Relaxed structures from a DFT study of the Si vacancy at the Si core of the basal 90° Shockley partial in SiC (P63mc)

They can include metastable forms and reference structures, such as a clean host or a free molecule. Learned potentials proposed many of the starting structures, and made any amorphous part.

The defect in the dipole's cell (C448Si447, charge -2), relaxed in r2SCAN:
895
Lattice="19.5304 -20.1947 -1.4829 17.7455 20.1947 1.5496 0 0 12.3107" pbc="T T T"
C 7.011 -2.98 -0.085
Si 5.331 -2.255 -0.103
C 19.094 -17.97 -0.027
Si 20.891 -17.347 -0.031
C 20.98 -15.452 -0.009
C 15.684 -15.425 -0.002
Si 17.454 -14.804 -0.002
Si 22.772 -14.828 -0.005
C 17.499 -12.908 0.016
C 22.814 -12.923 0.019
Si 15.734 -12.277 0.019
Si 21.04 -12.286 0.02
Si 26.389 -12.315 0.04
C 10.43 -10.419 0.031
C 15.738 -10.396 0.034
C 21.054 -10.391 0.037
C 26.4 -10.401 0.044
Si 13.963 -9.782 0.037
Si 19.274 -9.758 0.038
Si 24.621 -9.746 0.041
C 8.65 -7.953 0.009
C 29.974 -7.833 0.044
Si 10.422 -7.36 0.04
C 31.81 -5.318 0.024
Si 6.935 -4.855 -0.032
Si 28.204 -4.598 0.026
C 33.725 -2.808 -0.001
C 28.241 -2.687 -0.002
Si 31.946 -2.148 -0.011
Si 26.351 -2.049 -0.016
C 13.944 -7.9 0.052
C 19.254 -7.862 0.055
C 24.619 -7.835 0.051
Si 15.7 -7.258 0.058
Si 21.029 -7.225 0.055
Si 26.404 -7.177 0.052
C 10.415 -5.509 0.062
C 15.649 -5.374 0.079
C 20.975 -5.336 0.071
C 26.397 -5.27 0.054
Si 12.142 -4.821 0.082
Si 17.4 -4.725 0.08
Si 22.75 -4.684 0.072
C 12.087 -2.934 0.127
C 17.285 -2.833 0.101
C 22.634 -2.793 0.094
Si 15.491 -2.219 0.115
Si 20.815 -2.18 0.096
C 15.263 -0.333 0.144
C 20.591 -0.298 0.119
Si 18.789 0.324 0.117
Si 10.323 -2.41 0.154
Si 13.436 0.277 0.192
C 9.899 -0.576 0.45
C 8.309 -0.56 1.099
C 4.434 -2.875 1.448
Si 7.891 -2.393 1.44
C 2.925 -0.318 1.415
C 29.551 -0.189 1.404
Si 4.753 0.291 1.366
C 4.934 2.182 1.43
Si 6.775 2.766 1.436
Si 18.232 -17.334 1.515
C 23.654 -15.473 1.53
C 18.325 -15.441 1.533
Si 14.831 -14.772 1.541
Si 20.105 -14.812 1.534
Si 7.768 -7.353 1.541
C 7.781 -5.495 1.522
C 30.999 -2.759 1.542
Si 2.708 -2.214 1.453
Si 34.657 -2.183 1.532
Si 29.197 -2.048 1.516
C 34.861 -0.29 1.502
Si 36.664 0.333 1.508
Si 31.348 0.385 1.474
C 31.573 2.274 1.523
Si 33.34 2.877 1.527
C 6.819 4.674 1.491
C 12.208 9.774 1.547
Si 10.43 10.437 1.538
Si 15.777 10.408 1.549
C 15.799 12.31 1.529
C 21.1 12.284 1.535
Si 17.582 12.933 1.527
Si 22.873 12.885 1.537
Si 12.239 12.976 1.524
C 17.641 14.826 1.507
C 22.908 14.763 1.512
Si 14.09 15.489 1.504
Si 19.431 15.452 1.502
C 19.549 17.35 1.472
Si 17.802 17.996 1.475
C 14.861 -12.888 1.557
C 20.151 -12.913 1.555
C 25.488 -12.948 1.572
Si 13.09 -12.276 1.56
Si 18.381 -12.282 1.557
Si 23.712 -12.294 1.563
C 13.089 -10.406 1.573
C 18.39 -10.392 1.574
C 23.727 -10.39 1.577
Si 11.314 -9.811 1.572
Si 16.615 -9.764 1.577
Si 21.946 -9.748 1.577
Si 27.292 -9.746 1.586
C 11.304 -7.946 1.58
C 16.592 -7.873 1.594
C 21.937 -7.844 1.591
C 27.299 -7.824 1.589
Si 13.057 -7.3 1.593
Si 18.358 -7.239 1.596
Si 23.72 -7.193 1.589
Si 29.083 -7.175 1.585
C 13.023 -5.425 1.617
C 18.302 -5.352 1.614
C 23.687 -5.292 1.6
C 29.1 -5.258 1.576
Si 9.544 -4.92 1.602
Si 14.758 -4.752 1.623
Si 20.065 -4.707 1.614
Si 30.92 -4.657 1.563
Si 25.474 -4.597 1.586
C 19.946 -2.816 1.632
C 25.409 -2.678 1.58
Si 18.141 -2.2 1.639
Si 23.553 -2.122 1.605
C 23.343 -0.244 1.626
Si 21.494 0.35 1.633
C 10.512 2.083 1.645
C 15.945 2.202 1.643
C 21.262 2.237 1.635
Si 12.308 2.767 1.642
Si 17.712 2.837 1.631
Si 22.998 2.898 1.642
Si 28.161 3.002 1.572
C 12.239 4.67 1.6
C 17.619 4.727 1.607
C 22.922 4.779 1.62
C 28.169 4.86 1.57
Si 8.626 5.286 1.557
Si 14.024 5.33 1.599
Si 19.387 5.365 1.605
Si 24.679 5.412 1.612
Si 29.939 5.438 1.56
C 8.636 7.216 1.55
C 13.993 7.238 1.575
C 19.341 7.26 1.584
C 24.647 7.294 1.589
C 29.952 7.315 1.571
Si 12.206 7.863 1.566
Si 17.562 7.879 1.577
Si 22.875 7.888 1.586
Si 28.178 7.912 1.574
C 17.551 9.772 1.556
C 22.859 9.765 1.567
Si 21.092 10.395 1.558
Si 26.399 10.375 1.572
C 9.558 -3.088 1.664
C 14.656 -2.859 1.652
Si 12.873 -2.262 1.676
C 17.933 -0.315 1.655
Si 16.121 0.309 1.672
C 12.582 -0.378 1.758
C 26.502 2.173 1.778
Si 10.709 0.184 1.888
C 26.916 0.702 2.318
Si 7.49 0.205 2.747
C 5.617 -0.361 2.877
Si 28.714 0.608 2.862
Si 20.892 -17.346 3.047
Si 6.935 -4.854 3.046
C 7.01 -2.98 2.993
Si 5.331 -2.255 2.975
C 32.222 -0.261 3.008
Si 2.062 0.321 2.963
Si 34.012 0.349 3.04
C 7.684 2.103 2.966
C 2.235 2.212 2.986
Si 4.049 2.825 2.977
Si 5.928 5.332 3.031
C 14.973 14.842 3.046
C 20.288 14.808 3.046
Si 22.068 15.421 3.042
Si 16.772 15.468 3.042
C 16.888 17.365 3.019
C 19.096 -17.97 3.052
C 20.98 -15.452 3.069
C 15.689 -15.422 3.076
Si 17.458 -14.802 3.077
Si 22.772 -14.827 3.073
C 17.5 -12.906 3.094
C 22.814 -12.922 3.097
Si 15.736 -12.275 3.098
Si 21.041 -12.284 3.096
Si 26.388 -12.313 3.118
C 10.43 -10.415 3.109
C 15.738 -10.394 3.114
C 21.055 -10.388 3.112
C 26.399 -10.398 3.122
Si 13.964 -9.78 3.115
Si 19.276 -9.756 3.116
Si 24.621 -9.741 3.118
C 8.649 -7.952 3.086
C 13.944 -7.9 3.13
C 19.258 -7.858 3.132
C 24.62 -7.825 3.127
C 29.976 -7.833 3.125
Si 10.422 -7.36 3.118
Si 15.701 -7.258 3.136
Si 21.033 -7.22 3.132
Si 26.403 -7.161 3.124
C 10.414 -5.509 3.139
C 20.984 -5.329 3.146
C 31.813 -5.318 3.105
C 26.391 -5.241 3.127
Si 22.76 -4.668 3.14
Si 28.185 -4.566 3.103
C 22.656 -2.774 3.15
C 33.732 -2.81 3.078
C 28.183 -2.609 3.075
Si 31.958 -2.145 3.066
Si 26.273 -1.989 3.129
C 34.197 2.24 3.063
C 29.04 2.43 3.08
Si 9.546 2.691 3.136
Si 30.77 2.955 3.07
C 9.528 4.624 3.115
C 14.939 4.709 3.143
C 20.281 4.74 3.148
C 30.82 4.831 3.094
Si 11.322 5.295 3.129
Si 16.715 5.352 3.14
Si 27.3 5.46 3.113
C 11.311 7.217 3.106
C 16.673 7.252 3.119
C 21.996 7.274 3.129
C 27.296 7.327 3.115
Si 9.531 7.865 3.09
Si 14.887 7.872 3.112
Si 20.223 7.884 3.121
Si 25.522 7.905 3.123
C 9.538 9.784 3.078
C 14.883 9.772 3.091
C 20.208 9.77 3.1
C 25.512 9.772 3.113
Si 13.105 10.417 3.083
Si 18.439 10.404 3.092
Si 23.74 10.383 3.103
C 13.126 12.328 3.066
C 18.457 12.301 3.07
C 23.74 12.259 3.082
Si 14.917 12.947 3.064
Si 20.234 12.918 3.069
C 15.65 -5.374 3.157
Si 12.142 -4.821 3.16
Si 17.4 -4.725 3.157
C 12.086 -2.935 3.205
C 17.285 -2.833 3.177
Si 10.323 -2.41 3.232
Si 15.491 -2.219 3.192
Si 20.828 -2.178 3.162
C 15.263 -0.334 3.219
C 20.628 -0.295 3.172
Si 18.806 0.325 3.181
Si 24.163 0.398 3.2
C 13.25 2.169 3.193
C 18.617 2.217 3.172
C 23.881 2.277 3.18
Si 15.027 2.817 3.176
Si 20.374 2.85 3.169
Si 25.602 2.948 3.204
C 25.552 4.825 3.155
Si 22.038 5.386 3.151
C 26.003 -0.1 3.292
Si 13.436 0.277 3.269
C 9.899 -0.576 3.528
C 8.309 -0.56 4.176
C 29.582 -0.175 4.415
Si 4.753 0.292 4.444
C 4.434 -2.875 4.526
Si 7.891 -2.393 4.518
Si 2.708 -2.214 4.531
C 2.924 -0.318 4.494
Si 31.372 0.391 4.525
C 4.934 2.182 4.508
Si 6.775 2.766 4.514
C 19.55 17.35 4.549
C 17.996 19.892 4.529
Si 18.234 -17.334 4.595
C 23.654 -15.473 4.608
C 18.326 -15.441 4.612
Si 14.829 -14.777 4.618
Si 20.105 -14.812 4.612
C 14.858 -12.891 4.634
C 20.151 -12.912 4.632
C 25.487 -12.947 4.65
Si 13.09 -12.274 4.64
Si 18.382 -12.282 4.635
Si 23.712 -12.293 4.64
Si 7.768 -7.354 4.619
C 7.781 -5.495 4.6
C 29.095 -5.237 4.647
Si 30.919 -4.653 4.639
C 30.994 -2.755 4.615
Si 34.66 -2.183 4.611
Si 29.199 -2.032 4.582
C 34.868 -0.29 4.584
Si 36.668 0.333 4.588
C 31.587 2.28 4.601
Si 33.351 2.881 4.607
Si 28.168 3.025 4.627
C 6.819 4.674 4.569
C 28.181 4.88 4.645
Si 8.626 5.286 4.635
Si 29.948 5.453 4.635
C 8.636 7.217 4.628
C 29.956 7.325 4.649
Si 12.206 7.863 4.643
C 12.208 9.775 4.624
C 17.551 9.772 4.634
C 22.858 9.768 4.645
Si 10.431 10.438 4.616
Si 15.777 10.408 4.627
Si 21.091 10.396 4.636
Si 26.398 10.376 4.65
C 15.799 12.31 4.607
C 21.1 12.285 4.613
Si 17.583 12.933 4.605
Si 22.872 12.886 4.615
Si 12.24 12.977 4.603
C 17.642 14.826 4.585
C 22.908 14.764 4.59
Si 14.093 15.489 4.582
Si 19.431 15.453 4.58
Si 17.802 17.997 4.552
C 13.09 -10.404 4.652
C 18.391 -10.392 4.651
C 23.727 -10.388 4.653
Si 11.313 -9.81 4.651
Si 16.615 -9.763 4.655
Si 21.946 -9.748 4.654
Si 27.291 -9.742 4.662
C 11.304 -7.946 4.658
C 16.593 -7.872 4.672
C 21.935 -7.844 4.669
C 27.297 -7.816 4.662
Si 13.057 -7.3 4.671
Si 18.359 -7.238 4.673
Si 23.716 -7.193 4.668
Si 29.081 -7.166 4.658
C 13.023 -5.424 4.695
C 18.304 -5.351 4.69
C 23.679 -5.293 4.678
Si 9.544 -4.92 4.68
Si 14.758 -4.752 4.7
Si 20.068 -4.705 4.688
Si 25.462 -4.607 4.67
C 9.558 -3.088 4.742
C 14.656 -2.859 4.729
C 19.952 -2.814 4.701
C 25.381 -2.698 4.683
Si 18.144 -2.199 4.712
Si 23.522 -2.135 4.698
C 17.942 -0.314 4.722
C 23.286 -0.263 4.732
Si 16.124 0.309 4.745
Si 21.471 0.342 4.718
C 10.512 2.083 4.723
C 15.946 2.201 4.718
C 21.262 2.232 4.711
Si 12.308 2.768 4.72
Si 17.713 2.836 4.707
Si 23.006 2.875 4.715
C 12.239 4.67 4.677
C 17.619 4.726 4.683
C 22.925 4.764 4.692
Si 14.024 5.33 4.676
Si 19.386 5.364 4.682
Si 24.671 5.423 4.687
C 13.993 7.238 4.653
C 19.341 7.259 4.661
C 24.644 7.301 4.667
Si 17.562 7.879 4.655
Si 22.873 7.893 4.664
Si 28.179 7.917 4.653
Si 12.873 -2.262 4.753
C 12.582 -0.379 4.835
C 26.434 2.412 4.764
Si 10.71 0.184 4.966
Si 26.623 0.567 4.986
Si 7.49 0.205 5.824
Si 28.809 0.554 5.936
C 5.617 -0.361 5.954
Si 2.061 0.321 6.043
C 7.684 2.103 6.043
C 19.093 -17.97 6.132
Si 20.891 -17.347 6.126
C 20.98 -15.452 6.147
Si 6.935 -4.854 6.124
C 7.01 -2.98 6.071
Si 5.331 -2.255 6.053
Si 31.953 -2.145 6.143
C 32.213 -0.258 6.082
Si 34.01 0.35 6.118
C 2.234 2.212 6.064
C 34.199 2.24 6.143
Si 4.049 2.825 6.056
Si 30.759 2.944 6.146
Si 5.927 5.332 6.109
C 13.128 12.327 6.144
C 18.457 12.301 6.148
Si 14.918 12.947 6.142
Si 20.234 12.919 6.147
C 14.974 14.842 6.124
C 20.288 14.809 6.124
Si 22.068 15.421 6.12
Si 16.773 15.467 6.12
C 16.89 17.364 6.097
C 15.685 -15.424 6.154
Si 17.456 -14.803 6.154
Si 22.772 -14.827 6.151
C 17.499 -12.907 6.171
C 22.814 -12.922 6.174
Si 15.734 -12.277 6.176
Si 21.04 -12.285 6.174
Si 26.388 -12.314 6.195
C 10.43 -10.417 6.188
C 15.738 -10.395 6.191
C 21.054 -10.39 6.189
C 26.399 -10.398 6.197
Si 13.964 -9.781 6.194
Si 19.274 -9.757 6.193
Si 24.62 -9.743 6.195
C 8.649 -7.954 6.165
C 13.945 -7.9 6.208
C 19.255 -7.861 6.209
C 24.618 -7.828 6.205
C 29.974 -7.829 6.198
Si 10.422 -7.361 6.196
Si 15.701 -7.258 6.214
Si 21.029 -7.224 6.21
Si 26.401 -7.167 6.202
C 10.414 -5.509 6.217
C 15.65 -5.373 6.234
C 20.977 -5.334 6.224
C 31.812 -5.318 6.18
C 26.386 -5.249 6.207
Si 12.142 -4.821 6.238
Si 17.401 -4.725 6.233
Si 22.751 -4.68 6.223
Si 28.181 -4.567 6.182
C 22.637 -2.789 6.237
C 33.729 -2.809 6.154
C 28.171 -2.601 6.156
Si 20.815 -2.181 6.244
C 18.613 2.216 6.248
C 29.009 2.403 6.15
Si 9.546 2.691 6.213
Si 20.37 2.85 6.245
C 9.528 4.624 6.192
C 14.939 4.709 6.221
C 20.279 4.739 6.225
C 25.544 4.841 6.237
C 30.813 4.821 6.169
Si 11.322 5.295 6.206
Si 16.715 5.352 6.217
Si 22.038 5.38 6.226
Si 27.3 5.464 6.191
C 11.311 7.218 6.184
C 16.673 7.252 6.196
C 21.997 7.27 6.205
C 27.295 7.33 6.192
Si 9.53 7.865 6.168
Si 14.887 7.872 6.189
Si 20.224 7.883 6.198
Si 25.52 7.908 6.203
C 9.537 9.786 6.155
C 14.883 9.771 6.169
C 20.208 9.769 6.177
C 25.512 9.773 6.191
Si 13.105 10.417 6.161
Si 18.439 10.404 6.17
Si 23.74 10.384 6.181
C 23.74 12.26 6.16
C 12.087 -2.935 6.283
C 17.287 -2.832 6.251
Si 10.323 -2.41 6.31
Si 15.492 -2.219 6.268
Si 26.228 -2.057 6.263
C 15.265 -0.333 6.293
C 20.6 -0.298 6.254
Si 13.437 0.277 6.344
Si 18.793 0.324 6.259
Si 24.069 0.372 6.324
C 13.25 2.169 6.27
C 23.868 2.264 6.266
Si 15.027 2.816 6.253
Si 25.573 2.974 6.285
C 25.847 -0.217 6.487
C 9.899 -0.576 6.606
C 8.31 -0.56 7.254
C 29.596 -0.193 7.517
Si 4.753 0.292 7.522
C 4.434 -2.875 7.604
Si 7.891 -2.393 7.596
Si 2.708 -2.214 7.609
C 2.924 -0.318 7.572
Si 31.377 0.385 7.615
C 4.934 2.182 7.585
Si 6.775 2.766 7.592
C 6.819 4.674 7.646
C 19.55 17.35 7.628
Si 17.802 17.997 7.631
C 17.995 19.893 7.61
Si 18.227 -17.336 7.674
C 23.654 -15.473 7.686
C 18.322 -15.443 7.69
Si 14.823 -14.782 7.696
Si 20.103 -14.814 7.69
C 14.856 -12.895 7.712
C 20.15 -12.914 7.709
C 25.488 -12.948 7.727
Si 13.088 -12.279 7.718
Si 18.38 -12.284 7.713
Si 23.711 -12.294 7.718
C 13.089 -10.408 7.729
C 18.39 -10.394 7.729
C 23.726 -10.391 7.73
Si 11.313 -9.812 7.729
Si 16.614 -9.765 7.733
Si 21.943 -9.753 7.732
Si 27.292 -9.747 7.738
C 11.305 -7.947 7.736
C 16.592 -7.874 7.749
C 21.93 -7.851 7.746
C 27.297 -7.824 7.738
Si 7.769 -7.354 7.697
Si 13.057 -7.3 7.749
Si 23.71 -7.206 7.748
Si 29.08 -7.17 7.735
C 7.781 -5.496 7.678
C 29.093 -5.242 7.722
Si 30.919 -4.657 7.716
C 30.992 -2.761 7.691
Si 34.656 -2.183 7.689
Si 29.193 -2.049 7.67
C 34.854 -0.289 7.667
Si 36.661 0.333 7.669
C 31.578 2.275 7.679
Si 33.345 2.879 7.684
Si 28.156 3.01 7.71
C 28.175 4.867 7.719
Si 8.626 5.286 7.712
Si 29.942 5.445 7.712
C 8.636 7.216 7.705
C 13.993 7.238 7.731
C 19.341 7.259 7.739
C 24.642 7.304 7.746
C 29.954 7.319 7.725
Si 12.205 7.864 7.721
Si 17.562 7.879 7.732
Si 22.872 7.894 7.74
Si 28.178 7.914 7.733
C 12.207 9.775 7.702
C 17.551 9.772 7.712
C 22.857 9.769 7.722
Si 10.43 10.439 7.692
Si 15.777 10.408 7.705
Si 21.091 10.397 7.713
Si 26.398 10.374 7.729
C 15.8 12.31 7.685
C 21.1 12.285 7.691
Si 17.583 12.933 7.683
Si 22.872 12.885 7.693
Si 12.24 12.977 7.679
C 17.642 14.826 7.663
C 22.908 14.764 7.668
Si 14.093 15.489 7.659
Si 19.431 15.453 7.658
Si 18.357 -7.24 7.751
C 13.023 -5.425 7.772
C 18.301 -5.352 7.768
C 23.667 -5.312 7.76
Si 9.544 -4.92 7.757
Si 14.758 -4.752 7.778
Si 20.064 -4.708 7.768
Si 25.45 -4.645 7.761
C 9.559 -3.089 7.82
C 14.658 -2.858 7.806
C 19.944 -2.817 7.782
C 25.35 -2.758 7.781
Si 12.874 -2.261 7.831
Si 18.139 -2.198 7.791
Si 23.497 -2.151 7.791
C 17.93 -0.314 7.801
C 23.209 -0.276 7.835
Si 16.119 0.309 7.822
Si 21.427 0.34 7.809
C 10.512 2.083 7.8
C 15.943 2.202 7.796
C 21.25 2.232 7.79
C 26.422 2.387 7.823
Si 12.309 2.767 7.797
Si 17.71 2.836 7.785
Si 22.995 2.874 7.801
C 12.239 4.67 7.755
C 17.618 4.726 7.761
C 22.92 4.764 7.77
Si 14.025 5.33 7.754
Si 19.386 5.364 7.759
Si 24.666 5.428 7.774
C 12.584 -0.378 7.912
Si 10.71 0.184 8.043
Si 26.598 0.537 8.113
Si 7.491 0.205 8.902
C 5.617 -0.361 9.032
Si 28.777 0.544 9.024
C 7.011 -2.98 9.148
Si 5.331 -2.255 9.13
Si 2.061 0.32 9.12
C 7.684 2.103 9.121
C 2.234 2.212 9.142
Si 4.049 2.825 9.133
C 19.093 -17.971 9.208
Si 20.89 -17.347 9.203
C 20.979 -15.453 9.225
C 15.679 -15.428 9.232
Si 17.451 -14.806 9.232
Si 22.771 -14.828 9.228
C 17.497 -12.91 9.249
C 8.65 -7.954 9.242
Si 6.935 -4.855 9.201
C 33.727 -2.809 9.231
C 28.161 -2.619 9.235
Si 31.949 -2.148 9.223
C 32.185 -0.259 9.183
Si 33.993 0.348 9.206
C 34.188 2.238 9.223
C 28.999 2.39 9.224
Si 30.745 2.937 9.224
C 30.807 4.815 9.245
Si 5.928 5.331 9.186
Si 9.531 7.864 9.245
C 9.537 9.783 9.231
C 14.883 9.771 9.246
Si 13.105 10.417 9.238
Si 18.439 10.404 9.248
C 13.127 12.327 9.221
C 18.457 12.301 9.226
C 23.741 12.258 9.237
Si 14.918 12.947 9.22
Si 20.234 12.918 9.225
C 14.973 14.842 9.201
C 20.288 14.808 9.202
Si 22.068 15.421 9.198
Si 16.772 15.468 9.198
C 16.888 17.366 9.174
C 22.814 -12.923 9.252
Si 15.732 -12.28 9.254
Si 21.04 -12.287 9.252
Si 26.389 -12.315 9.273
C 10.43 -10.421 9.265
C 15.737 -10.398 9.269
C 21.053 -10.393 9.267
C 26.4 -10.401 9.275
Si 13.963 -9.783 9.271
Si 19.273 -9.759 9.271
Si 24.62 -9.748 9.273
C 13.944 -7.901 9.286
C 19.253 -7.863 9.287
C 24.616 -7.837 9.283
C 29.975 -7.835 9.273
Si 10.422 -7.361 9.273
Si 15.7 -7.259 9.291
Si 21.026 -7.228 9.289
Si 26.403 -7.182 9.282
C 10.415 -5.509 9.295
C 15.65 -5.374 9.312
C 20.972 -5.338 9.304
C 26.387 -5.278 9.286
C 31.812 -5.32 9.257
Si 12.143 -4.821 9.315
Si 17.4 -4.725 9.312
Si 22.746 -4.69 9.308
Si 28.177 -4.58 9.261
C 17.286 -2.832 9.332
C 22.623 -2.799 9.326
Si 15.491 -2.218 9.347
Si 20.804 -2.182 9.327
Si 26.195 -2.087 9.344
C 20.569 -0.301 9.341
Si 18.778 0.323 9.342
C 13.25 2.169 9.349
C 18.607 2.217 9.327
C 23.859 2.26 9.343
Si 9.546 2.69 9.291
Si 15.027 2.816 9.332
Si 20.364 2.852 9.325
C 9.528 4.624 9.27
C 14.939 4.709 9.299
C 20.278 4.741 9.303
C 25.541 4.826 9.31
Si 11.322 5.295 9.284
Si 16.715 5.352 9.296
Si 22.038 5.386 9.302
Si 27.297 5.448 9.274
C 11.311 7.217 9.261
C 16.673 7.252 9.274
C 21.997 7.273 9.281
C 27.296 7.319 9.27
Si 14.887 7.872 9.267
Si 20.224 7.884 9.275
Si 25.522 7.898 9.285
C 20.208 9.769 9.255
C 25.512 9.767 9.271
Si 23.741 10.381 9.259
C 12.087 -2.934 9.36
Si 10.323 -2.41 9.387
C 15.264 -0.333 9.374
Si 13.437 0.277 9.423
Si 24.037 0.358 9.399
Si 25.581 2.945 9.38
C 25.787 -0.263 9.583
C 9.9 -0.576 9.683
C 8.31 -0.56 10.331
C 2.925 -0.318 10.648
C 29.479 -0.179 10.642
Si 4.753 0.291 10.599
Si 18.228 -17.336 10.749
C 4.434 -2.876 10.682
Si 7.891 -2.393 10.673
Si 2.708 -2.214 10.686
C 34.856 -0.291 10.743
Si 36.662 0.332 10.745
Si 31.311 0.388 10.713
C 4.934 2.182 10.663
Si 6.775 2.766 10.669
C 6.819 4.674 10.724
C 17.641 14.826 10.74
C 22.908 14.763 10.746
Si 14.091 15.489 10.736
Si 19.431 15.453 10.735
C 19.549 17.35 10.705
Si 17.801 17.996 10.708
C 17.994 19.892 10.687
C 23.654 -15.473 10.763
C 18.322 -15.443 10.766
Si 14.818 -14.787 10.775
Si 20.103 -14.814 10.767
C 14.854 -12.898 10.79
C 20.15 -12.914 10.787
C 25.488 -12.948 10.805
Si 13.086 -12.28 10.794
Si 18.381 -12.284 10.79
Si 23.711 -12.295 10.796
C 13.089 -10.409 10.806
C 18.39 -10.394 10.807
C 23.726 -10.393 10.809
Si 11.313 -9.812 10.805
Si 16.615 -9.765 10.81
Si 21.942 -9.756 10.81
Si 27.292 -9.749 10.818
C 11.304 -7.947 10.813
C 16.592 -7.874 10.827
C 21.926 -7.857 10.824
C 27.298 -7.829 10.82
Si 7.769 -7.354 10.774
Si 13.057 -7.3 10.826
Si 18.357 -7.24 10.829
Si 23.706 -7.215 10.827
Si 29.081 -7.178 10.809
C 7.781 -5.496 10.755
C 13.023 -5.425 10.85
C 18.301 -5.353 10.847
C 23.66 -5.33 10.84
C 29.099 -5.261 10.793
Si 9.544 -4.92 10.835
Si 20.063 -4.709 10.848
Si 25.444 -4.671 10.834
Si 30.917 -4.658 10.791
C 25.337 -2.815 10.844
C 30.993 -2.758 10.763
Si 34.654 -2.183 10.767
Si 29.187 -2.058 10.752
C 31.558 2.273 10.76
Si 33.331 2.874 10.764
Si 28.122 2.969 10.79
C 12.239 4.67 10.832
C 17.618 4.727 10.84
C 22.919 4.776 10.844
C 28.174 4.846 10.799
Si 8.626 5.285 10.79
Si 14.025 5.33 10.832
Si 19.386 5.365 10.838
Si 29.933 5.434 10.791
C 8.636 7.216 10.783
C 13.994 7.237 10.808
C 19.341 7.26 10.817
C 24.649 7.283 10.832
C 29.953 7.312 10.803
Si 12.206 7.863 10.799
Si 17.562 7.879 10.81
Si 22.877 7.884 10.82
Si 28.178 7.909 10.809
C 12.208 9.774 10.779
C 17.551 9.772 10.79
C 22.86 9.762 10.8
Si 10.43 10.436 10.769
Si 15.777 10.408 10.782
Si 21.093 10.394 10.791
Si 26.399 10.373 10.806
C 15.799 12.31 10.762
C 21.101 12.283 10.769
Si 17.583 12.933 10.761
Si 22.873 12.884 10.771
Si 12.24 12.975 10.756
Si 14.758 -4.752 10.856
C 9.559 -3.088 10.897
C 14.657 -2.859 10.885
C 19.943 -2.817 10.867
Si 12.874 -2.261 10.909
Si 18.138 -2.198 10.873
Si 23.504 -2.155 10.869
C 17.929 -0.314 10.889
C 23.184 -0.279 10.904
Si 16.118 0.309 10.905
Si 21.419 0.338 10.885
C 10.512 2.083 10.878
C 15.943 2.202 10.876
C 21.249 2.234 10.866
C 26.425 2.329 10.881
Si 12.309 2.767 10.875
Si 17.71 2.836 10.865
Si 22.99 2.896 10.869
Si 24.682 5.395 10.863
C 12.583 -0.378 10.99
Si 10.71 0.184 11.121
Si 26.347 0.236 11.464
Si 7.491 0.205 11.979
C 5.617 -0.361 12.109
C 32.186 -0.261 12.248
Si 2.062 0.32 12.196
Si 28.62 0.521 12.213
C 7.684 2.103 12.199
C 2.234 2.212 12.219
Si 4.049 2.825 12.21
Si 33.992 0.347 12.276
C 34.19 2.237 12.296
C 28.971 2.37 12.321
Si 30.722 2.921 12.307
C 9.528 4.623 12.347
C 30.799 4.805 12.326
Si 5.928 5.331 12.264
Si 27.3 5.441 12.346
C 11.312 7.217 12.339
C 27.296 7.315 12.347
Si 9.531 7.864 12.323
Si 14.887 7.872 12.345
C 9.538 9.783 12.309
C 14.883 9.771 12.324
C 20.208 9.769 12.333
C 25.513 9.769 12.346
Si 13.105 10.416 12.316
Si 18.44 10.404 12.325
Si 23.741 10.381 12.336
C 13.126 12.327 12.299
C 18.457 12.301 12.303
C 23.741 12.258 12.315
Si 14.917 12.947 12.297
Si 20.234 12.917 12.303
C 14.972 14.843 12.279
C 20.288 14.808 12.279
Si 22.068 15.421 12.275
Si 16.772 15.468 12.275
C 16.887 17.365 12.252
Si 24.118 0.479 12.36
C 13.25 2.169 12.427
C 18.613 2.217 12.407
C 23.841 2.33 12.415
Si 9.546 2.69 12.369
Si 15.027 2.817 12.41
Si 20.37 2.852 12.403
C 14.939 4.709 12.377
C 20.279 4.741 12.382
C 25.568 4.77 12.418
Si 11.322 5.295 12.362
Si 16.715 5.352 12.374
Si 22.038 5.383 12.383
C 16.673 7.252 12.352
C 21.996 7.271 12.361
Si 20.224 7.883 12.353
Si 25.524 7.901 12.36
Si 25.626 2.842 12.451
C 17.996 19.892 13.762
